Relaxed point defects in Ga2O3 (C2/m)

Each is one defect in a periodic cell, named by the atoms that it adds and removes. Nearby atoms may have rearranged, and its site needn't be the most stable one. Unless it was free, the lattice is the bulk crystal's, which may come from another functional.

One interstitial N atom (Ga32NO48, charge +2, atomic moments summing to 0.8 μB), loosely relaxed in r2SCAN:
81
Lattice="7.5162 1.5195 -5.6376 -6.1277 7.5977 -0.0024 4.7393 7.5977 5.6424" pbc="T T T"
O 3.422 6.133 -5.259
Ga 1.584 9.148 -5.186
Ga 5.321 6.097 -4.568
Ga 5.248 3.096 -4.498
O 7.153 3.042 -4.24
O 1.067 7.657 -4.188
Ga 8.224 4.514 -3.931
Ga 2.104 6.127 -3.937
O 4.907 1.537 -3.39
O 4.901 4.61 -3.38
O 4.975 7.639 -3.399
N 2.748 8.491 -2.691
O 2.722 9.667 -2.656
O 2.535 2.984 -2.201
O 8.778 7.657 -2.155
O 2.508 5.967 -2.149
O 2.562 12.208 -2.144
Ga 5.441 4.582 -1.63
Ga -0.663 6.039 -1.602
Ga 5.482 7.603 -1.638
Ga -0.661 9.118 -1.645
Ga 5.467 10.675 -1.638
Ga 5.442 13.713 -1.58
O 0.337 7.587 -1.374
O 0.338 10.652 -1.402
O 0.273 4.482 -1.323
O 6.454 6.091 -1.303
O 6.436 9.141 -1.325
O 6.452 12.19 -1.338
Ga 2.296 1.48 -1.078
Ga 2.179 4.451 -1.015
Ga 8.375 6.142 -1.012
Ga 8.324 9.152 -0.991
Ga 2.159 7.388 -0.893
Ga 2.144 10.835 -0.854
O 4.069 7.596 -0.413
O 4.073 10.643 -0.374
O 4.103 4.522 -0.324
O -1.995 6.089 -0.303
O -1.985 9.11 -0.329
O 10.329 9.122 -0.289
O 4.102 13.686 -0.282
O 2.025 9.13 0.221
O -4.083 7.608 0.252
O 2.045 2.981 0.387
O 2.027 5.972 0.405
O 8.179 7.635 0.378
O 8.162 10.634 0.379
O 2.047 12.224 0.456
Ga 3.938 6.006 1.02
Ga 3.936 9.141 0.958
Ga -2.169 7.615 1.054
Ga -2.178 10.625 1.087
Ga 3.953 12.172 1.13
Ga 3.873 15.175 1.158
O 5.804 6.103 1.426
O -0.242 7.593 1.395
O 5.804 9.115 1.394
O -0.248 10.627 1.374
O 5.847 12.184 1.39
O -0.296 4.538 1.46
Ga 0.701 6.053 1.732
Ga 6.826 7.614 1.661
Ga 0.756 9.111 1.673
Ga 6.801 10.643 1.67
Ga 0.663 12.178 1.72
O 3.433 7.598 2.032
O -2.508 9.112 2.228
O 3.579 10.593 2.22
O 3.623 4.559 2.268
O 3.565 13.662 2.284
O 1.238 15.177 3.399
O 1.251 9.118 3.457
O 1.163 12.176 3.473
Ga 3.804 7.583 3.753
Ga 4.015 10.566 4.019
O 4.966 8.965 4.355
O -1.158 13.814 4.377
Ga 0.831 10.658 4.629
Ga 0.892 13.692 4.586
O 2.683 10.652 5.328
